Relaxed structures from a DFT study of Mo(CO)6 adsorbed on amorphous SiO2 with 4.1 OH per nm²

They can include metastable forms and reference structures, such as a clean host or a free molecule. Learned potentials proposed many of the starting structures, and made any amorphous part.

A slab (C6H12MoO66Si29), relaxed in r2SCAN+rVV10 with the first 34 atoms held:
114
Lattice="12.0481 0 0 -0.1842 12.0409 0 0 0 32" pbc="T T F"
H 6.495 8.504 5
H 1.397 2.37 5.221
H 5.891 4.253 5.189
H 11.44 11.547 5.236
O 0.269 11.591 5.618
O 0.771 2.226 5.933
O 8.161 3.645 6.092
H 10.633 4.226 6.212
Si 6.606 3.958 6.436
Si 6.571 8.685 6.449
Si 0.771 0.764 6.654
O 7.192 10.182 6.744
H 2.94 4.14 6.884
Si 9.444 3.98 7.027
O 5.941 2.668 7.147
O 7.549 7.546 7.092
O 5.076 8.57 7.086
O 2.237 0.405 7.21
O 6.488 5.182 7.481
O 9.145 0.083 7.704
O 11.695 0.874 7.784
O 9.067 5.368 7.81
O 3.884 10.753 7.875
O 9.703 2.679 7.951
Si 7.654 6.183 7.968
Si 7.948 10.878 8
Si 3.326 0.06 8.346
Si 10.2 1.178 8.301
Si 4.285 9.267 8.312
O 8.806 9.659 8.647
O 2.967 8.441 8.835
O 6.863 11.426 9.101
O 5.329 9.28 9.562
O 2.308 11.819 9.685
Si 3.019 4.298 8.332
O 3.007 5.894 8.467
O 4.47 1.167 8.661
Si 5.368 2.515 8.671
O 4.39 3.751 8.986
O 1.815 3.599 9.165
O 7.315 6.422 9.533
Si 2.852 7.023 9.579
O 6.527 2.618 9.818
O 10.359 1.095 9.901
Si 9.203 9.469 10.211
O 1.412 6.793 10.298
O 11.731 3.287 10.547
O 10.693 9.99 10.48
O 4.135 7.034 10.583
Si 1.298 3.318 10.676
O 9.004 7.955 10.709
Si 7.115 11.484 10.705
O 9.047 3.181 10.759
Si 10.457 2.367 10.908
Si 4.962 8.406 10.914
O 7.973 0.856 11.035
Si 7.62 2.43 11.007
Si 7.654 7.084 10.96
Si 2.015 0.286 11.141
O 8.188 10.357 11.1
O 1.946 1.921 11.226
O 0.343 11.778 11.376
O 6.409 8.001 11.492
O 1.685 4.576 11.664
O 5.876 11.309 11.728
Si 1.175 6.128 11.762
Si 11.436 10.56 11.796
O 3.968 9.262 11.852
O 7.939 6.044 12.157
O 0.24 9.294 12.33
O 2.784 11.645 12.264
O 10.73 1.834 12.399
O 11.705 6.152 12.358
O 7.179 2.747 12.531
O 1.963 7.164 12.75
O 4.945 4.778 12.858
O 10.366 11.201 12.855
Si 3.373 10.291 12.954
Si 1.17 8.466 13.374
Si 5.969 11.259 13.38
Si 10.356 0.674 13.463
H 8.029 10.387 13.558
Si 8.227 6.447 13.716
O 9.672 7.216 13.748
O 8.809 0.934 13.842
Si 11.169 6.64 13.836
O 6.28 0.713 13.94
Si 7.441 1.83 13.874
C 4.581 4.595 13.922
O 2.269 9.529 13.867
O 7.13 10.225 13.866
O 4.578 10.685 13.938
H 6.98 8.281 14.158
O 7.064 7.338 14.37
O 0.123 7.79 14.419
O 8.377 5.086 14.598
O 11.349 0.765 14.732
O 1.067 3.347 14.677
H 11.753 4.67 14.792
O 11.081 5.36 14.845
H 11.779 1.603 14.916
H 9.289 4.961 14.918
H 7.621 3.681 15.039
C 2.082 3.744 15.077
O 7.33 2.755 15.175
Mo 3.818 4.381 15.837
C 3.27 6.353 15.787
O 2.975 7.454 15.823
C 4.379 2.399 16.075
O 4.616 1.31 16.296
C 5.637 4.957 16.69
O 6.609 5.262 17.191
C 2.98 4.297 17.703
O 2.484 4.271 18.73

A slab (C6H12MoO66Si29), relaxed in r2SCAN+rVV10 with the first 34 atoms held:
114
Lattice="12.0481 0 0 -0.1842 12.0409 0 0 0 32" pbc="T T F"
H 6.495 8.504 5
H 1.397 2.37 5.221
H 5.891 4.253 5.189
H 11.44 11.547 5.236
O 0.269 11.591 5.618
O 0.771 2.226 5.933
O 8.161 3.645 6.092
H 10.633 4.226 6.212
Si 6.606 3.958 6.436
Si 6.571 8.685 6.449
Si 0.771 0.764 6.654
O 7.192 10.182 6.744
H 2.94 4.14 6.884
Si 9.444 3.98 7.027
O 5.941 2.668 7.147
O 7.549 7.546 7.092
O 5.076 8.57 7.086
O 2.237 0.405 7.21
O 6.488 5.182 7.481
O 9.145 0.083 7.704
O 11.695 0.874 7.784
O 9.067 5.368 7.81
O 3.884 10.753 7.875
O 9.703 2.679 7.951
Si 7.654 6.183 7.968
Si 7.948 10.878 8
Si 3.326 0.06 8.346
Si 10.2 1.178 8.301
Si 4.285 9.267 8.312
O 8.806 9.659 8.647
O 2.967 8.441 8.835
O 6.863 11.426 9.101
O 5.329 9.28 9.562
O 2.308 11.819 9.685
Si 3.019 4.298 8.333
O 3.007 5.893 8.466
O 4.47 1.166 8.661
Si 5.369 2.515 8.671
O 4.39 3.751 8.986
O 1.815 3.599 9.168
O 7.314 6.422 9.532
Si 2.852 7.023 9.579
O 6.528 2.617 9.817
O 10.357 1.093 9.901
Si 9.203 9.466 10.211
O 1.413 6.791 10.299
O 11.731 3.282 10.548
O 10.694 9.984 10.48
O 4.136 7.032 10.582
Si 1.298 3.315 10.678
O 9.002 7.953 10.709
Si 7.114 11.483 10.704
O 9.048 3.179 10.761
Si 10.457 2.363 10.91
Si 4.961 8.405 10.914
O 7.971 0.854 11.039
Si 7.619 2.428 11.008
Si 7.651 7.083 10.96
Si 2.013 0.283 11.142
O 8.189 10.355 11.1
O 1.946 1.918 11.228
O 0.341 11.776 11.373
O 6.408 8.001 11.492
O 1.682 4.573 11.667
O 5.874 11.305 11.726
Si 1.172 6.126 11.762
Si 11.435 10.557 11.795
O 3.965 9.259 11.852
O 7.933 6.041 12.157
O 0.243 9.295 12.332
O 2.779 11.639 12.267
O 10.73 1.829 12.4
O 11.702 6.152 12.355
O 7.176 2.747 12.532
O 1.96 7.16 12.752
O 4.887 4.713 12.873
O 10.361 11.196 12.851
Si 3.371 10.286 12.956
Si 1.168 8.461 13.377
Si 5.968 11.256 13.378
Si 10.353 0.667 13.463
H 8.026 10.377 13.545
Si 8.221 6.443 13.716
O 9.666 7.212 13.747
O 8.808 0.937 13.845
Si 11.164 6.637 13.833
O 6.278 0.71 13.937
Si 7.437 1.829 13.873
C 4.529 4.534 13.939
O 2.272 9.52 13.873
O 7.129 10.223 13.863
O 4.577 10.682 13.937
H 6.975 8.278 14.158
O 7.058 7.335 14.37
O 0.117 7.788 14.418
O 8.371 5.083 14.599
O 11.347 0.743 14.731
O 1.019 3.3 14.708
H 11.742 4.662 14.785
O 11.076 5.357 14.84
H 9.284 4.958 14.916
H 11.743 1.587 14.955
H 7.613 3.679 15.042
C 2.039 3.683 15.107
O 7.321 2.752 15.175
C 3.21 6.282 15.818
Mo 3.779 4.315 15.859
O 2.896 7.378 15.852
C 4.353 2.335 16.082
O 4.597 1.246 16.296
C 5.6 4.901 16.702
O 6.574 5.212 17.196
C 2.956 4.201 17.73
O 2.466 4.149 18.759

A slab (C6H12MoO66Si29), relaxed in r2SCAN+rVV10 with the first 34 atoms held:
114
Lattice="12.0481 0 0 -0.1842 12.0409 0 0 0 32" pbc="T T F"
H 6.495 8.504 5
H 1.397 2.37 5.221
H 5.891 4.253 5.189
H 11.44 11.547 5.236
O 0.269 11.591 5.618
O 0.771 2.226 5.933
O 8.161 3.645 6.092
H 10.633 4.226 6.212
Si 6.606 3.958 6.436
Si 6.571 8.685 6.449
Si 0.771 0.764 6.654
O 7.192 10.182 6.744
H 2.94 4.14 6.884
Si 9.444 3.98 7.027
O 5.941 2.668 7.147
O 7.549 7.546 7.092
O 5.076 8.57 7.086
O 2.237 0.405 7.21
O 6.488 5.182 7.481
O 9.145 0.083 7.704
O 11.695 0.874 7.784
O 9.067 5.368 7.81
O 3.884 10.753 7.875
O 9.703 2.679 7.951
Si 7.654 6.183 7.968
Si 7.948 10.878 8
Si 3.326 0.06 8.346
Si 10.2 1.178 8.301
Si 4.285 9.267 8.312
O 8.806 9.659 8.647
O 2.967 8.441 8.835
O 6.863 11.426 9.101
O 5.329 9.28 9.562
O 2.308 11.819 9.685
Si 3.012 4.294 8.332
O 2.993 5.89 8.471
O 4.471 1.166 8.661
Si 5.367 2.517 8.67
O 4.386 3.751 8.986
O 1.809 3.585 9.16
O 7.319 6.422 9.534
Si 2.849 7.024 9.581
O 6.53 2.626 9.812
O 10.361 1.096 9.902
Si 9.203 9.473 10.212
O 1.412 6.803 10.307
O 10.691 9.996 10.486
O 11.735 3.282 10.563
O 4.138 7.03 10.577
Si 1.303 3.311 10.677
O 9.005 7.96 10.709
Si 7.112 11.488 10.704
O 9.051 3.179 10.775
Si 10.46 2.36 10.918
Si 4.964 8.401 10.912
O 7.972 0.859 11.023
Si 7.618 2.432 11.004
Si 7.658 7.085 10.961
Si 2.02 0.283 11.144
O 8.188 10.361 11.104
O 1.951 1.915 11.226
O 0.352 11.767 11.384
O 6.411 7.999 11.492
O 1.704 4.575 11.649
O 5.874 11.317 11.731
Si 1.185 6.12 11.767
Si 11.442 10.552 11.803
O 3.969 9.254 11.853
O 7.952 6.05 12.159
O 0.233 9.277 12.335
O 2.792 11.639 12.263
O 10.733 1.815 12.405
O 11.72 6.137 12.372
O 7.156 2.742 12.524
O 1.975 7.155 12.756
O 10.388 11.193 12.881
O 5.115 4.968 13
Si 3.374 10.284 12.953
Si 1.174 8.452 13.374
Si 5.96 11.266 13.383
Si 10.329 0.673 13.466
H 8.01 10.376 13.487
Si 8.239 6.452 13.717
O 8.767 0.897 13.801
Si 11.18 6.623 13.849
O 9.688 7.213 13.751
Si 7.419 1.825 13.865
O 2.264 9.527 13.866
O 7.132 10.24 13.863
O 4.576 10.673 13.941
O 6.247 0.719 13.953
C 4.762 4.794 14.07
H 6.994 8.294 14.15
O 7.084 7.354 14.372
O 0.138 7.775 14.431
O 1.275 3.658 14.646
O 8.377 5.092 14.602
O 11.279 0.923 14.751
H 11.748 4.661 14.832
H 9.29 4.957 14.919
O 11.072 5.35 14.86
H 7.638 3.678 15.028
C 2.26 4.008 15.134
O 7.361 2.748 15.169
H 11.23 0.321 15.495
C 3.467 6.559 15.932
Mo 3.995 4.583 15.977
O 3.164 7.66 15.959
C 4.494 2.586 16.196
O 4.694 1.485 16.404
C 5.819 5.106 16.83
O 6.809 5.379 17.319
C 3.131 4.485 17.83
O 2.622 4.445 18.852

A slab (C6H12MoO66Si29), relaxed in r2SCAN+rVV10 with the first 34 atoms held:
114
Lattice="12.0481 0 0 -0.1842 12.0409 0 0 0 32" pbc="T T F"
H 6.495 8.504 5
H 1.397 2.37 5.221
H 5.891 4.253 5.189
H 11.44 11.547 5.236
O 0.269 11.591 5.618
O 0.771 2.226 5.933
O 8.161 3.645 6.092
H 10.633 4.226 6.212
Si 6.606 3.958 6.436
Si 6.571 8.685 6.449
Si 0.771 0.764 6.654
O 7.192 10.182 6.744
H 2.94 4.14 6.884
Si 9.444 3.98 7.027
O 5.941 2.668 7.147
O 7.549 7.546 7.092
O 5.076 8.57 7.086
O 2.237 0.405 7.21
O 6.488 5.182 7.481
O 9.145 0.083 7.704
O 11.695 0.874 7.784
O 9.067 5.368 7.81
O 3.884 10.753 7.875
O 9.703 2.679 7.951
Si 7.654 6.183 7.968
Si 7.948 10.878 8
Si 3.326 0.06 8.346
Si 10.2 1.178 8.301
Si 4.285 9.267 8.312
O 8.806 9.659 8.647
O 2.967 8.441 8.835
O 6.863 11.426 9.101
O 5.329 9.28 9.562
O 2.308 11.819 9.685
Si 3.012 4.293 8.332
O 2.993 5.889 8.47
O 4.47 1.166 8.661
Si 5.367 2.517 8.67
O 4.386 3.751 8.986
O 1.809 3.583 9.158
O 7.317 6.422 9.533
Si 2.848 7.023 9.579
O 6.53 2.624 9.812
O 10.358 1.094 9.902
Si 9.201 9.47 10.212
O 1.409 6.804 10.301
O 10.689 9.992 10.486
O 11.734 3.278 10.562
O 4.136 7.029 10.576
Si 1.302 3.31 10.675
O 9.001 7.957 10.711
Si 7.11 11.486 10.704
O 9.05 3.176 10.775
Si 10.459 2.358 10.918
Si 4.961 8.401 10.912
O 7.968 0.857 11.029
Si 7.617 2.431 11.006
Si 7.654 7.083 10.961
Si 2.017 0.282 11.143
O 8.186 10.36 11.104
O 1.952 1.915 11.226
O 0.346 11.77 11.378
O 6.408 7.999 11.493
O 1.701 4.577 11.644
O 5.87 11.31 11.726
Si 1.179 6.122 11.76
Si 11.439 10.555 11.801
O 3.964 9.253 11.851
O 7.942 6.044 12.157
O 0.235 9.284 12.336
O 2.783 11.634 12.265
O 10.732 1.815 12.407
O 11.711 6.138 12.359
O 7.156 2.744 12.525
O 1.967 7.154 12.753
O 5.044 4.889 12.936
O 10.382 11.195 12.877
Si 3.369 10.28 12.954
Si 1.168 8.45 13.375
Si 5.957 11.26 13.378
Si 10.326 0.673 13.468
H 8.004 10.361 13.472
Si 8.23 6.441 13.718
O 9.678 7.205 13.75
O 8.767 0.905 13.809
Si 11.171 6.617 13.838
O 6.246 0.714 13.941
Si 7.414 1.825 13.866
O 2.263 9.52 13.87
O 7.128 10.233 13.857
O 4.572 10.671 13.94
C 4.67 4.691 13.995
H 6.98 8.279 14.15
O 7.072 7.339 14.373
O 0.124 7.773 14.423
O 1.173 3.51 14.517
O 8.371 5.081 14.6
O 11.279 0.914 14.753
H 11.718 4.622 14.765
O 11.074 5.337 14.841
H 9.286 4.946 14.911
H 7.62 3.672 15.039
C 2.154 3.857 15.015
O 7.336 2.742 15.172
H 11.218 0.316 15.499
Mo 3.873 4.443 15.886
C 3.318 6.41 15.861
O 2.999 7.506 15.902
C 4.393 2.45 16.101
O 4.603 1.352 16.314
C 5.677 4.981 16.769
O 6.657 5.264 17.272
C 2.985 4.313 17.726
O 2.464 4.256 18.741

A slab (C6H12MoO66Si29), relaxed in r2SCAN+rVV10 with the first 34 atoms held:
114
Lattice="12.0481 0 0 -0.1842 12.0409 0 0 0 32" pbc="T T F"
H 6.495 8.504 5
H 1.397 2.37 5.221
H 5.891 4.253 5.189
H 11.44 11.547 5.236
O 0.269 11.591 5.618
O 0.771 2.226 5.933
O 8.161 3.645 6.092
H 10.633 4.226 6.212
Si 6.606 3.958 6.436
Si 6.571 8.685 6.449
Si 0.771 0.764 6.654
O 7.192 10.182 6.744
H 2.94 4.14 6.884
Si 9.444 3.98 7.027
O 5.941 2.668 7.147
O 7.549 7.546 7.092
O 5.076 8.57 7.086
O 2.237 0.405 7.21
O 6.488 5.182 7.481
O 9.145 0.083 7.704
O 11.695 0.874 7.784
O 9.067 5.368 7.81
O 3.884 10.753 7.875
O 9.703 2.679 7.951
Si 7.654 6.183 7.968
Si 7.948 10.878 8
Si 3.326 0.06 8.346
Si 10.2 1.178 8.301
Si 4.285 9.267 8.312
O 8.806 9.659 8.647
O 2.967 8.441 8.835
O 6.863 11.426 9.101
O 5.329 9.28 9.562
O 2.308 11.819 9.685
Si 3.016 4.295 8.329
O 3.014 5.891 8.457
O 4.471 1.165 8.66
Si 5.367 2.515 8.67
O 4.385 3.747 8.987
O 1.807 3.595 9.157
O 7.318 6.421 9.535
Si 2.853 7.019 9.57
O 6.529 2.625 9.81
O 10.353 1.097 9.902
Si 9.197 9.473 10.215
O 1.41 6.78 10.277
O 10.684 9.99 10.499
O 11.73 3.28 10.553
O 4.136 7.028 10.576
Si 1.298 3.308 10.67
O 9 7.96 10.714
Si 7.109 11.491 10.705
O 9.043 3.182 10.776
Si 10.452 2.364 10.916
Si 4.96 8.401 10.911
O 7.966 0.863 11.032
Si 7.61 2.436 11.011
Si 7.655 7.084 10.963
Si 2.007 0.279 11.141
O 8.179 10.361 11.102
O 1.945 1.912 11.217
O 0.334 11.775 11.371
O 6.406 7.995 11.495
O 1.698 4.567 11.65
Si 1.187 6.116 11.745
O 5.864 11.325 11.725
Si 11.426 10.567 11.813
O 3.967 9.255 11.851
O 7.945 6.049 12.163
O 2.761 11.62 12.266
O 10.725 1.829 12.406
O 11.725 6.128 12.356
O 0.224 9.304 12.368
O 7.134 2.757 12.523
O 1.969 7.17 12.715
O 10.367 11.217 12.878
Si 3.365 10.276 12.956
Si 1.174 8.449 13.37
Si 5.944 11.283 13.376
Si 10.307 0.694 13.473
H 8.017 10.455 13.602
Si 8.256 6.44 13.72
O 8.744 0.923 13.798
Si 11.212 6.589 13.847
O 9.719 7.167 13.766
Si 7.39 1.848 13.873
O 2.28 9.498 13.884
O 7.111 10.255 13.87
O 4.564 10.686 13.935
O 6.226 0.73 13.954
H 7.019 8.305 14.07
O 7.143 7.393 14.376
O 0.161 7.746 14.431
O 8.357 5.081 14.605
O 11.258 0.948 14.756
O 11.127 5.306 14.85
H 11.852 4.681 14.925
H 9.241 4.937 14.978
H 7.551 3.686 15.072
O 7.322 2.744 15.19
H 11.149 0.354 15.501
O 9.371 10.711 15.919
O 5.055 8.661 16.156
C 8.672 10.195 16.668
C 5.969 8.874 16.8
O 9.005 6.55 17.2
C 8.462 7.502 17.52
Mo 7.549 9.252 18.082
C 6.656 11.035 18.592
O 6.162 12.025 18.87
C 9.045 9.608 19.433
C 6.508 8.267 19.563
O 9.874 9.806 20.192
O 5.947 7.718 20.39
